Relaxed structures from a DFT study of an adlayer of C6H6 on W(110)

They can include metastable forms and reference structures, such as a clean host or a free molecule. Learned potentials proposed many of the starting structures, and made any amorphous part.

A slab (C18H18W100), relaxed in rev-vdW-DF2 with the first 50 atoms held:
136
Lattice="13.7347 0 0 -4.5782 12.9492 0 0 0 25" pbc="T T F"
W 0 0 6
W 2.747 0 6
W 5.494 0 6
W 8.241 0 6
W 10.988 0 6
W -0.916 2.59 6
W 1.831 2.59 6
W 4.578 2.59 6
W 7.325 2.59 6
W 10.072 2.59 6
W -1.831 5.18 6
W 0.916 5.18 6
W 3.663 5.18 6
W 6.41 5.18 6
W 9.156 5.18 6
W -2.747 7.769 6
W 0 7.769 6
W 2.747 7.769 6
W 5.494 7.769 6
W 8.241 7.769 6
W -3.663 10.359 6
W -0.916 10.359 6
W 1.831 10.359 6
W 4.578 10.359 6
W 7.325 10.359 6
W 0.916 1.295 8.243
W 3.663 1.295 8.243
W 6.41 1.295 8.243
W 9.157 1.295 8.243
W 11.903 1.295 8.243
W 0 3.885 8.243
W 2.747 3.885 8.243
W 5.494 3.885 8.243
W 8.241 3.885 8.243
W 10.988 3.885 8.243
W -0.916 6.475 8.243
W 1.831 6.475 8.243
W 4.578 6.475 8.243
W 7.325 6.475 8.243
W 10.072 6.475 8.243
W -1.831 9.064 8.243
W 0.916 9.064 8.243
W 3.663 9.064 8.243
W 6.409 9.064 8.243
W 9.157 9.064 8.243
W -2.747 11.654 8.243
W 0 11.654 8.243
W 2.747 11.654 8.243
W 5.494 11.654 8.243
W 8.241 11.654 8.243
W 5.5 0.002 10.471
W 10.984 0.005 10.496
W -0.907 2.575 10.491
W 1.825 2.584 10.48
W 4.576 2.598 10.495
W 7.333 2.586 10.482
W 10.074 2.595 10.483
W -1.808 5.166 10.496
W 0.935 5.173 10.485
W 3.665 5.181 10.457
W 6.395 5.182 10.494
W 9.143 5.191 10.494
W -0.014 7.775 10.485
W 2.736 7.772 10.506
W 5.499 7.771 10.477
W 8.233 7.782 10.49
W 10.986 7.759 10.464
W -3.653 10.346 10.495
W -0.909 10.359 10.485
W 1.822 10.369 10.487
W 4.589 10.356 10.489
W 7.331 10.366 10.471
W -1.83 12.947 10.505
W 3.664 12.941 10.489
W 9.153 12.943 10.473
W 6.423 1.303 12.635
W 11.893 1.307 12.644
W 5.539 3.877 12.637
W 10.964 3.877 12.647
W -0.92 6.477 12.627
W 1.809 6.461 12.623
W 10.082 6.466 12.622
W 9.156 9.04 12.633
W 3.653 9.083 12.647
W 8.24 11.648 12.623
W 2.771 11.653 12.638
W 0.912 1.287 12.747
W 3.712 1.294 12.65
W 9.165 1.298 12.669
W 2.757 3.884 12.717
W 8.263 3.86 12.656
W 4.588 6.46 12.713
W -1.846 9.059 12.74
W 6.414 9.072 12.744
W -2.784 11.659 12.651
W 0.01 11.659 12.745
W 5.493 11.671 12.652
W -0.023 3.901 12.799
W 7.353 6.455 12.8
W 0.944 9.037 12.797
C 2.59 2.18 14.643
C 4.77 8.229 14.633
C -1.651 10.806 14.648
C 1.543 4.412 14.847
C 1.302 1.523 14.921
H 3.489 1.582 14.923
C 0.129 2.355 14.922
C 2.743 3.617 14.905
C 5.791 5.988 14.883
C 4.598 6.792 14.898
C 7.222 8.033 14.92
C -0.627 8.565 14.888
H 3.885 8.856 14.903
C 6.058 8.875 14.922
C -1.813 9.375 14.928
C 0.806 10.609 14.921
H -2.543 11.417 14.923
C -0.357 11.451 14.923
C 0.209 3.812 14.968
C 7.125 6.579 14.979
C 0.712 9.152 14.975
H 5.715 4.945 15.22
H 1.613 5.462 15.168
H -0.718 7.521 15.216
H 12.927 1.914 15.282
H 8.166 8.469 15.27
H 1.749 11.046 15.269
H 3.619 3.984 15.442
H 3.716 6.442 15.44
H -2.705 9.011 15.438
H 6.08 9.832 15.447
H 1.284 0.59 15.485
H -0.557 4.351 15.529
H 7.897 6.027 15.518
H 1.471 8.611 15.547
H -0.325 12.393 15.472

A slab (C18H18W100), relaxed in rev-vdW-DF2 with the first 50 atoms held:
136
Lattice="13.7347 0 0 -4.5782 12.9492 0 0 0 25" pbc="T T F"
W 0 0 6
W 2.747 0 6
W 5.494 0 6
W 8.241 0 6
W 10.988 0 6
W -0.916 2.59 6
W 1.831 2.59 6
W 4.578 2.59 6
W 7.325 2.59 6
W 10.072 2.59 6
W -1.831 5.18 6
W 0.916 5.18 6
W 3.663 5.18 6
W 6.41 5.18 6
W 9.156 5.18 6
W -2.747 7.769 6
W 0 7.769 6
W 2.747 7.769 6
W 5.494 7.769 6
W 8.241 7.769 6
W -3.663 10.359 6
W -0.916 10.359 6
W 1.831 10.359 6
W 4.578 10.359 6
W 7.325 10.359 6
W 0.916 1.295 8.243
W 3.663 1.295 8.243
W 6.41 1.295 8.243
W 9.157 1.295 8.243
W 11.903 1.295 8.243
W 0 3.885 8.243
W 2.747 3.885 8.243
W 5.494 3.885 8.243
W 8.241 3.885 8.243
W 10.988 3.885 8.243
W -0.916 6.475 8.243
W 1.831 6.475 8.243
W 4.578 6.475 8.243
W 7.325 6.475 8.243
W 10.072 6.475 8.243
W -1.831 9.064 8.243
W 0.916 9.064 8.243
W 3.663 9.064 8.243
W 6.409 9.064 8.243
W 9.157 9.064 8.243
W -2.747 11.654 8.243
W 0 11.654 8.243
W 2.747 11.654 8.243
W 5.494 11.654 8.243
W 8.241 11.654 8.243
W 8.226 0 10.497
W 10.972 0.015 10.503
W -0.902 2.574 10.489
W 1.831 2.59 10.481
W 4.584 2.587 10.496
W 7.331 2.586 10.48
W 10.067 2.606 10.489
W -1.806 5.162 10.509
W 0.935 5.172 10.489
W 3.667 5.183 10.465
W 6.418 5.177 10.489
W 9.165 5.188 10.468
W -0.017 7.769 10.489
W 2.727 7.78 10.503
W 5.491 7.766 10.48
W 8.237 7.772 10.488
W 10.983 7.759 10.468
W -3.657 10.352 10.489
W -0.909 10.355 10.48
W 1.827 10.373 10.497
W 4.584 10.355 10.486
W 7.328 10.363 10.479
W -1.827 12.945 10.496
W 0.919 12.947 10.465
W 9.155 12.944 10.465
W 3.676 1.285 12.629
W 11.914 1.291 12.629
W 5.488 3.926 12.645
W 10.978 3.878 12.635
W -0.912 6.486 12.635
W 1.839 6.467 12.629
W 4.602 6.479 12.635
W 7.324 6.499 12.649
W 10.059 6.484 12.618
W 3.701 9.056 12.647
W 9.133 9.057 12.649
W -2.788 11.646 12.645
W 2.779 11.632 12.632
W 5.515 11.621 12.647
W 8.245 11.63 12.635
W 0.921 1.277 12.744
W 6.417 1.295 12.73
W 2.766 3.886 12.743
W 8.245 3.904 12.735
W -1.848 9.054 12.736
W 6.415 9.061 12.678
W 0.003 11.648 12.73
W 9.183 1.27 12.799
W -0.023 3.901 12.801
W 0.948 9.049 12.799
C 6.658 3.13 14.645
C -1.65 10.806 14.646
C 2.528 2.094 14.658
C 7.681 0.894 14.924
C 1.23 1.459 14.93
H 3.405 1.473 14.941
C 6.486 1.693 14.914
C 0.071 2.306 14.901
C 9.115 2.934 14.886
C 2.697 3.529 14.929
H 5.782 3.763 14.921
C 7.948 3.77 14.924
C 1.513 4.341 14.901
C -0.642 8.557 14.886
C -1.821 9.377 14.926
C 0.801 10.591 14.923
H -2.54 11.419 14.922
C -0.352 11.449 14.914
C 9.016 1.476 14.976
C 0.171 3.763 14.974
C 0.699 9.138 14.976
H 12.855 1.871 15.236
H 10.066 3.374 15.216
H 1.607 5.382 15.237
H -0.739 7.513 15.217
H 1.748 11.006 15.281
H 3.029 12.811 15.281
H 7.982 4.74 15.423
H -2.723 9.019 15.423
H 1.184 0.514 15.473
H 9.791 0.933 15.52
H 5.619 1.351 15.483
H 3.572 3.886 15.473
H -0.597 4.307 15.527
H 1.47 8.59 15.52
H -0.321 12.38 15.483

A slab (C18H18W100), relaxed in rev-vdW-DF2 with the first 50 atoms held:
136
Lattice="13.7347 0 0 -4.5782 12.9492 0 0 0 25" pbc="T T F"
W 0 0 6
W 2.747 0 6
W 5.494 0 6
W 8.241 0 6
W 10.988 0 6
W -0.916 2.59 6
W 1.831 2.59 6
W 4.578 2.59 6
W 7.325 2.59 6
W 10.072 2.59 6
W -1.831 5.18 6
W 0.916 5.18 6
W 3.663 5.18 6
W 6.41 5.18 6
W 9.156 5.18 6
W -2.747 7.769 6
W 0 7.769 6
W 2.747 7.769 6
W 5.494 7.769 6
W 8.241 7.769 6
W -3.663 10.359 6
W -0.916 10.359 6
W 1.831 10.359 6
W 4.578 10.359 6
W 7.325 10.359 6
W 0.916 1.295 8.243
W 3.663 1.295 8.243
W 6.41 1.295 8.243
W 9.157 1.295 8.243
W 11.903 1.295 8.243
W 0 3.885 8.243
W 2.747 3.885 8.243
W 5.494 3.885 8.243
W 8.241 3.885 8.243
W 10.988 3.885 8.243
W -0.916 6.475 8.243
W 1.831 6.475 8.243
W 4.578 6.475 8.243
W 7.325 6.475 8.243
W 10.072 6.475 8.243
W -1.831 9.064 8.243
W 0.916 9.064 8.243
W 3.663 9.064 8.243
W 6.409 9.064 8.243
W 9.157 9.064 8.243
W -2.747 11.654 8.243
W 0 11.654 8.243
W 2.747 11.654 8.243
W 5.494 11.654 8.243
W 8.241 11.654 8.243
W 10.983 0.007 10.489
W -0.912 2.576 10.474
W 1.821 2.59 10.493
W 4.565 2.597 10.493
W 7.343 2.58 10.495
W 10.083 2.594 10.469
W 0.921 5.175 10.48
W 3.656 5.188 10.491
W 6.411 5.167 10.465
W 9.147 5.183 10.488
W 11.9 5.182 10.504
W 0.015 7.761 10.488
W 2.763 7.773 10.474
W 5.507 7.753 10.492
W 8.247 7.766 10.482
W 10.981 7.778 10.488
W 1.83 10.35 10.476
W -3.655 10.358 10.468
W -0.912 10.353 10.486
W 4.568 10.361 10.49
W 7.323 10.362 10.504
W -4.568 12.944 10.488
W -1.821 12.948 10.482
W 0.929 12.944 10.495
W 3.671 12.943 10.487
W 0.943 1.277 12.643
W 11.926 1.281 12.628
W 5.517 3.87 12.623
W 8.263 3.873 12.634
W 10.992 3.86 12.619
W 4.592 6.447 12.635
W 3.676 9.047 12.625
W -1.809 9.056 12.636
W 0.919 9.076 12.633
W 6.393 9.062 12.649
W -2.73 11.652 12.64
W 8.28 11.655 12.636
W 3.687 1.259 12.657
W 6.381 1.307 12.669
W 9.169 1.297 12.742
W 0.009 3.861 12.736
W -0.919 6.496 12.653
W 1.843 6.48 12.74
W 7.324 6.461 12.739
W 9.18 9.06 12.743
W 2.753 11.647 12.747
W 0.001 11.651 12.652
W 2.779 3.857 12.799
W 10.104 6.441 12.801
W 5.543 11.632 12.799
C 0.23 5.69 14.639
C 7.523 8.236 14.641
C 7.557 0.494 14.651
C 10.014 0.295 14.899
H 6.669 1.116 14.924
C 8.849 1.137 14.923
C 1.229 3.44 14.925
C 0.05 4.258 14.919
C 2.682 5.471 14.9
C 8.538 5.993 14.894
H -0.65 6.328 14.904
C 1.524 6.324 14.92
C 7.352 6.805 14.921
C 9.974 8.036 14.938
H 6.63 8.856 14.904
C 8.814 8.878 14.927
C 3.998 11.204 14.924
C 2.813 12.012 14.932
C 2.569 4.016 14.981
C 9.876 6.58 14.984
C 5.335 11.789 14.982
H 10.965 0.73 15.234
H 8.447 4.952 15.231
H 3.633 5.9 15.24
H 1.133 2.404 15.271
H -2.815 8.472 15.279
H 3.909 10.162 15.257
H 8.882 2.094 15.445
H -0.849 3.913 15.433
H 6.462 6.45 15.442
H 1.561 7.283 15.438
H 8.845 9.844 15.433
H 1.914 11.656 15.437
H 3.343 3.464 15.518
H 10.639 6.032 15.542
H 6.11 11.253 15.535

A slab (C18H18W100), relaxed in rev-vdW-DF2 with the first 50 atoms held:
136
Lattice="13.7347 0 0 -4.5782 12.9492 0 0 0 25" pbc="T T F"
W 0 0 6
W 2.747 0 6
W 5.494 0 6
W 8.241 0 6
W 10.988 0 6
W -0.916 2.59 6
W 1.831 2.59 6
W 4.578 2.59 6
W 7.325 2.59 6
W 10.072 2.59 6
W -1.831 5.18 6
W 0.916 5.18 6
W 3.663 5.18 6
W 6.41 5.18 6
W 9.156 5.18 6
W -2.747 7.769 6
W 0 7.769 6
W 2.747 7.769 6
W 5.494 7.769 6
W 8.241 7.769 6
W -3.663 10.359 6
W -0.916 10.359 6
W 1.831 10.359 6
W 4.578 10.359 6
W 7.325 10.359 6
W 0.916 1.295 8.243
W 3.663 1.295 8.243
W 6.41 1.295 8.243
W 9.157 1.295 8.243
W 11.903 1.295 8.243
W 0 3.885 8.243
W 2.747 3.885 8.243
W 5.494 3.885 8.243
W 8.241 3.885 8.243
W 10.988 3.885 8.243
W -0.916 6.475 8.243
W 1.831 6.475 8.243
W 4.578 6.475 8.243
W 7.325 6.475 8.243
W 10.072 6.475 8.243
W -1.831 9.064 8.243
W 0.916 9.064 8.243
W 3.663 9.064 8.243
W 6.409 9.064 8.243
W 9.157 9.064 8.243
W -2.747 11.654 8.243
W 0 11.654 8.243
W 2.747 11.654 8.243
W 5.494 11.654 8.243
W 8.241 11.654 8.243
W 5.499 0.002 10.471
W 10.984 0.005 10.495
W -0.907 2.575 10.491
W 1.825 2.584 10.48
W 4.576 2.598 10.496
W 7.333 2.586 10.482
W 10.074 2.595 10.483
W -1.808 5.166 10.496
W 0.935 5.173 10.485
W 3.665 5.18 10.457
W 6.395 5.182 10.493
W 9.143 5.19 10.494
W -0.014 7.775 10.485
W 2.736 7.772 10.506
W 5.499 7.77 10.477
W 8.232 7.781 10.49
W 10.985 7.758 10.463
W -3.653 10.345 10.495
W -0.909 10.359 10.485
W 1.822 10.369 10.487
W 4.588 10.356 10.489
W 7.331 10.366 10.471
W -1.83 12.947 10.504
W 3.664 12.941 10.489
W 9.152 12.943 10.473
W 6.422 1.303 12.635
W 11.893 1.307 12.644
W 5.538 3.877 12.637
W 10.964 3.876 12.647
W -0.919 6.476 12.628
W 1.809 6.462 12.623
W 10.082 6.465 12.622
W 9.155 9.039 12.632
W 3.653 9.085 12.647
W 8.239 11.648 12.622
W 2.77 11.653 12.638
W 0.911 1.285 12.745
W 3.712 1.294 12.65
W 9.165 1.298 12.669
W 2.755 3.883 12.72
W 8.262 3.86 12.656
W 4.588 6.46 12.714
W -1.846 9.058 12.739
W 6.413 9.072 12.744
W -2.784 11.658 12.65
W 0.01 11.658 12.745
W 5.493 11.672 12.652
W -0.023 3.901 12.8
W 7.352 6.454 12.801
W 0.943 9.037 12.798
C 2.587 2.174 14.643
C 4.775 8.238 14.634
C -1.655 10.807 14.648
C 1.3 1.514 14.919
H 3.487 1.576 14.923
C 0.126 2.344 14.917
C 2.738 3.611 14.909
C 1.537 4.402 14.858
C 5.788 5.993 14.886
C 4.599 6.802 14.899
C 7.227 8.034 14.918
C -0.633 8.565 14.889
H 3.892 8.868 14.903
C 6.065 8.88 14.922
C -1.818 9.375 14.927
C 0.801 10.608 14.926
H -2.548 11.417 14.922
C -0.361 11.45 14.924
C 0.204 3.801 14.969
C 7.124 6.579 14.979
C 0.707 9.152 14.976
H 5.708 4.952 15.225
H 1.606 5.452 15.181
H -0.725 7.521 15.218
H 12.925 1.901 15.277
H 8.172 8.466 15.267
H 1.743 11.046 15.275
H 3.616 3.978 15.443
H 3.715 6.455 15.439
H -2.711 9.012 15.437
H 6.092 9.836 15.447
H 1.284 0.581 15.483
H -0.565 4.337 15.529
H 7.895 6.026 15.518
H 1.466 8.61 15.547
H -0.328 12.395 15.467

A slab (C24H24W100), relaxed in rev-vdW-DF2 with the first 50 atoms held:
148
Lattice="13.7347 0 0 -4.5782 12.9492 0 0 0 25" pbc="T T F"
W 0 0 6
W 2.747 0 6
W 5.494 0 6
W 8.241 0 6
W 10.988 0 6
W -0.916 2.59 6
W 1.831 2.59 6
W 4.578 2.59 6
W 7.325 2.59 6
W 10.072 2.59 6
W -1.831 5.18 6
W 0.916 5.18 6
W 3.663 5.18 6
W 6.41 5.18 6
W 9.156 5.18 6
W -2.747 7.769 6
W 0 7.769 6
W 2.747 7.769 6
W 5.494 7.769 6
W 8.241 7.769 6
W -3.663 10.359 6
W -0.916 10.359 6
W 1.831 10.359 6
W 4.578 10.359 6
W 7.325 10.359 6
W 0.916 1.295 8.243
W 3.663 1.295 8.243
W 6.41 1.295 8.243
W 9.157 1.295 8.243
W 11.903 1.295 8.243
W 0 3.885 8.243
W 2.747 3.885 8.243
W 5.494 3.885 8.243
W 8.241 3.885 8.243
W 10.988 3.885 8.243
W -0.916 6.475 8.243
W 1.831 6.475 8.243
W 4.578 6.475 8.243
W 7.325 6.475 8.243
W 10.072 6.475 8.243
W -1.831 9.064 8.243
W 0.916 9.064 8.243
W 3.663 9.064 8.243
W 6.409 9.064 8.243
W 9.157 9.064 8.243
W -2.747 11.654 8.243
W 0 11.654 8.243
W 2.747 11.654 8.243
W 5.494 11.654 8.243
W 8.241 11.654 8.243
W 8.222 0.005 10.494
W 10.962 0.018 10.511
W -0.908 2.572 10.494
W 1.825 2.59 10.479
W 4.578 2.59 10.493
W 7.331 2.589 10.479
W 10.064 2.607 10.494
W -1.806 5.161 10.512
W 0.934 5.174 10.494
W 3.66 5.182 10.464
W 6.405 5.182 10.497
W 9.162 5.184 10.467
W -0.017 7.77 10.485
W 2.736 7.768 10.51
W 5.486 7.77 10.474
W 8.234 7.776 10.484
W 10.983 7.759 10.462
W -3.657 10.352 10.483
W -0.908 10.358 10.474
W 1.842 10.36 10.51
W 4.594 10.358 10.485
W 7.329 10.369 10.462
W -1.828 12.946 10.496
W 0.917 12.946 10.463
W 9.149 12.944 10.466
W 3.667 1.28 12.63
W 11.916 1.298 12.639
W 5.485 3.893 12.631
W 10.974 3.881 12.639
W -0.916 6.488 12.635
W 1.815 6.469 12.623
W 7.369 6.476 12.644
W 10.059 6.488 12.615
W 9.154 9.062 12.635
W -2.794 11.647 12.643
W 5.493 11.64 12.634
W 8.251 11.637 12.614
W 2.762 11.658 12.623
W 0.918 1.272 12.745
W 6.4 1.299 12.734
W 2.751 3.877 12.736
W 8.237 3.903 12.746
W 4.591 6.475 12.73
W -1.86 9.062 12.727
W 6.433 9.065 12.728
W -0.013 11.65 12.729
W 9.175 1.27 12.81
W -0.02 3.909 12.809
W 0.916 9.062 12.8
W 3.66 9.066 12.8
C 6.277 7.332 14.642
C -1.713 10.775 14.64
C 2.521 2.073 14.661
C 6.616 3.081 14.661
C 7.653 0.849 14.904
C 1.229 1.429 14.933
H 3.402 1.455 14.94
C 6.455 1.644 14.925
C 0.058 2.263 14.892
C 9.078 2.893 14.9
C 2.684 3.511 14.925
H 5.735 3.697 14.942
C 7.908 3.727 14.933
C 1.486 4.306 14.914
C 4.982 6.678 14.902
H 7.172 6.722 14.91
C 3.825 7.54 14.887
C -0.703 8.53 14.855
C 6.446 8.76 14.921
C -1.882 9.348 14.921
C 5.267 9.579 14.862
C 0.739 10.569 14.889
H -2.609 11.385 14.907
C -0.418 11.431 14.898
C 8.989 1.435 14.98
C 0.15 3.721 14.981
C 3.923 8.998 14.963
C 0.641 9.111 14.962
H 12.846 1.819 15.227
H 10.023 3.337 15.24
H -0.795 7.482 15.181
H 5.359 10.624 15.19
H 3.001 12.759 15.245
H 1.561 5.343 15.26
H 2.884 7.113 15.252
H 1.677 10.994 15.259
H -2.785 8.981 15.409
H 7.347 9.125 15.417
H 1.19 0.48 15.467
H 9.758 0.898 15.539
H 5.589 1.286 15.484
H 3.548 3.862 15.493
H -0.621 4.258 15.537
H 7.942 4.672 15.475
H 4.954 5.768 15.505
H -0.392 12.336 15.51
H 1.371 8.576 15.574
H 3.192 9.531 15.576

A slab (C24H24W100), relaxed in rev-vdW-DF2 with the first 50 atoms held:
148
Lattice="13.7347 0 0 -4.5782 12.9492 0 0 0 25" pbc="T T F"
W 0 0 6
W 2.747 0 6
W 5.494 0 6
W 8.241 0 6
W 10.988 0 6
W -0.916 2.59 6
W 1.831 2.59 6
W 4.578 2.59 6
W 7.325 2.59 6
W 10.072 2.59 6
W -1.831 5.18 6
W 0.916 5.18 6
W 3.663 5.18 6
W 6.41 5.18 6
W 9.156 5.18 6
W -2.747 7.769 6
W 0 7.769 6
W 2.747 7.769 6
W 5.494 7.769 6
W 8.241 7.769 6
W -3.663 10.359 6
W -0.916 10.359 6
W 1.831 10.359 6
W 4.578 10.359 6
W 7.325 10.359 6
W 0.916 1.295 8.243
W 3.663 1.295 8.243
W 6.41 1.295 8.243
W 9.157 1.295 8.243
W 11.903 1.295 8.243
W 0 3.885 8.243
W 2.747 3.885 8.243
W 5.494 3.885 8.243
W 8.241 3.885 8.243
W 10.988 3.885 8.243
W -0.916 6.475 8.243
W 1.831 6.475 8.243
W 4.578 6.475 8.243
W 7.325 6.475 8.243
W 10.072 6.475 8.243
W -1.831 9.064 8.243
W 0.916 9.064 8.243
W 3.663 9.064 8.243
W 6.409 9.064 8.243
W 9.157 9.064 8.243
W -2.747 11.654 8.243
W 0 11.654 8.243
W 2.747 11.654 8.243
W 5.494 11.654 8.243
W 8.241 11.654 8.243
W 2.743 0 10.509
W 5.493 0.009 10.477
W 10.979 0.007 10.493
W 13.729 0 10.475
W 1.816 2.58 10.481
W 4.573 2.597 10.486
W 7.339 2.573 10.481
W 10.075 2.601 10.479
W 12.818 2.586 10.509
W -1.806 5.17 10.496
W 0.933 5.175 10.489
W 3.667 5.187 10.453
W 6.414 5.175 10.498
W 9.157 5.188 10.496
W -0.015 7.777 10.489
W 2.734 7.773 10.506
W 5.498 7.771 10.467
W 8.234 7.784 10.485
W 10.981 7.758 10.473
W -3.655 10.348 10.498
W -0.913 10.362 10.486
W 1.817 10.373 10.491
W 4.586 10.355 10.482
W 7.332 10.366 10.464
W 3.654 12.933 10.471
W 6.399 1.327 12.634
W 5.507 3.901 12.617
W -0.915 6.483 12.63
W 1.809 6.466 12.636
W 10.075 6.481 12.618
W 9.151 9.046 12.634
W 3.647 9.082 12.643
W 2.761 11.635 12.62
W 5.49 11.634 12.636
W 8.234 11.649 12.623
W 11.903 1.241 12.655
W 3.714 1.314 12.652
W 9.161 1.255 12.719
W 2.779 3.895 12.701
W 10.975 3.879 12.748
W 4.587 6.484 12.708
W -1.85 9.061 12.743
W 6.405 9.079 12.729
W -2.785 11.673 12.655
W 0 11.668 12.749
W 0.909 1.309 12.764
W -0.009 3.918 12.799
W 8.229 3.886 12.783
W 7.337 6.482 12.796
W 0.936 9.039 12.805
C 10.598 1.869 14.649
C 2.727 2.304 14.646
C 4.776 8.285 14.624
C -1.642 10.831 14.65
C 8.151 2.139 14.762
C 1.697 4.548 14.773
C 5.812 6.051 14.839
H 11.438 1.198 14.934
C 9.294 1.268 14.906
C 1.438 1.651 14.926
H 3.632 1.707 14.914
C 10.816 3.312 14.883
C 8.28 3.597 14.933
C 2.889 3.739 14.89
C 9.633 4.146 14.873
C 4.605 6.845 14.878
C 7.23 8.108 14.868
C -0.623 8.586 14.885
H 3.884 8.908 14.889
C 6.057 8.94 14.91
C -1.81 9.399 14.926
C 0.815 10.625 14.906
H -2.533 11.445 14.925
C -0.346 11.473 14.925
C 0.285 2.503 14.993
C 0.367 3.951 14.964
C 7.148 6.646 14.956
C 0.718 9.167 14.98
H 7.167 1.725 15.056
H 1.772 5.61 15.073
H 5.733 5.011 15.186
H -0.716 7.542 15.216
H 8.174 8.548 15.217
H 9.752 5.166 15.258
H 1.763 11.058 15.251
H 9.201 0.297 15.394
H -0.617 2.075 15.427
H 3.778 4.121 15.392
H 6.08 9.895 15.438
H 1.429 0.728 15.51
H 11.631 3.615 15.543
H -0.366 4.524 15.536
H 3.754 6.498 15.47
H -2.697 9.043 15.451
H -0.313 12.41 15.483
H 7.543 4.099 15.564
H 7.889 6.138 15.578
H 1.471 8.63 15.563

A slab (C24H24W100), relaxed in rev-vdW-DF2 with the first 50 atoms held:
148
Lattice="13.7347 0 0 -4.5782 12.9492 0 0 0 25" pbc="T T F"
W 0 0 6
W 2.747 0 6
W 5.494 0 6
W 8.241 0 6
W 10.988 0 6
W -0.916 2.59 6
W 1.831 2.59 6
W 4.578 2.59 6
W 7.325 2.59 6
W 10.072 2.59 6
W -1.831 5.18 6
W 0.916 5.18 6
W 3.663 5.18 6
W 6.41 5.18 6
W 9.156 5.18 6
W -2.747 7.769 6
W 0 7.769 6
W 2.747 7.769 6
W 5.494 7.769 6
W 8.241 7.769 6
W -3.663 10.359 6
W -0.916 10.359 6
W 1.831 10.359 6
W 4.578 10.359 6
W 7.325 10.359 6
W 0.916 1.295 8.243
W 3.663 1.295 8.243
W 6.41 1.295 8.243
W 9.157 1.295 8.243
W 11.903 1.295 8.243
W 0 3.885 8.243
W 2.747 3.885 8.243
W 5.494 3.885 8.243
W 8.241 3.885 8.243
W 10.988 3.885 8.243
W -0.916 6.475 8.243
W 1.831 6.475 8.243
W 4.578 6.475 8.243
W 7.325 6.475 8.243
W 10.072 6.475 8.243
W -1.831 9.064 8.243
W 0.916 9.064 8.243
W 3.663 9.064 8.243
W 6.409 9.064 8.243
W 9.157 9.064 8.243
W -2.747 11.654 8.243
W 0 11.654 8.243
W 2.747 11.654 8.243
W 5.494 11.654 8.243
W 8.241 11.654 8.243
W 0.008 0.007 10.462
W 5.513 -0.001 10.494
W 8.244 0.008 10.466
W 1.829 2.582 10.467
W 4.559 2.591 10.494
W 7.299 2.608 10.511
W 10.064 2.583 10.462
W 12.811 2.593 10.484
W -1.835 5.186 10.474
W 0.912 5.183 10.497
W 3.665 5.174 10.479
W 6.399 5.196 10.494
W 9.163 5.165 10.485
W -2.75 7.78 10.51
W -0.003 7.77 10.464
W 2.747 7.77 10.494
W 5.497 7.769 10.464
W 8.244 7.759 10.51
W -0.905 10.343 10.494
W -3.669 10.374 10.485
W 1.829 10.365 10.479
W 4.582 10.357 10.497
W 7.329 10.353 10.474
W -1.806 12.931 10.511
W 6.418 12.946 10.484
W 0.898 1.301 12.615
W 3.661 1.309 12.638
W 6.411 1.281 12.638
W 9.174 1.289 12.615
W 11.903 1.295 12.635
W 0.012 3.841 12.644
W 8.254 3.889 12.634
W 1.818 6.476 12.631
W 7.326 6.459 12.623
W -1.832 9.081 12.623
W 3.675 9.062 12.631
W -2.761 11.65 12.634
W 5.481 11.697 12.644
W 2.727 3.882 12.747
W 10.995 3.86 12.727
W -0.913 6.461 12.731
W 4.571 6.48 12.734
W 0.923 9.06 12.735
W 6.407 9.079 12.731
W 2.766 11.658 12.746
W 8.234 11.68 12.726
W 5.525 3.875 12.808
W 10.07 6.475 12.8
W 9.159 9.064 12.801
W -0.03 11.665 12.808
C -1.162 4.581 14.644
C 6.654 10.956 14.643
C 2.955 5.665 14.662
C 2.536 9.87 14.662
C 3.964 3.411 14.894
H -0.288 3.942 14.912
C 11.283 3.944 14.921
C 2.784 4.232 14.934
C 10.117 4.781 14.858
C 5.407 5.443 14.907
C -0.98 6.02 14.901
H 2.078 6.287 14.944
C 4.254 6.303 14.925
C -2.179 6.822 14.886
C 7.673 8.716 14.886
C 1.236 9.235 14.926
H 3.412 9.246 14.943
C 6.473 9.517 14.902
C 0.084 10.095 14.907
C 9.11 10.758 14.858
C 2.709 11.303 14.933
H 5.779 11.594 14.912
C 7.943 11.595 14.92
C 1.53 12.126 14.893
C 5.306 3.988 14.979
C 10.214 6.242 14.962
C 9.014 9.297 14.962
C 0.187 11.55 14.979
H 6.208 0.217 15.231
H 3.866 2.37 15.23
H 9.162 4.344 15.185
H -3.67 11.197 15.185
H 6.36 5.862 15.251
H 7.588 7.688 15.254
H -2.093 7.85 15.254
H -0.869 9.677 15.251
H 11.24 2.971 15.413
H 7.985 12.567 15.413
H 6.071 3.444 15.537
H 1.906 3.877 15.475
H -0.134 6.352 15.508
H 4.297 7.237 15.487
H 1.192 8.3 15.487
H 5.627 9.184 15.508
H 3.587 11.656 15.475
H -0.577 12.096 15.537
H 9.468 6.751 15.577
H 9.761 8.79 15.578
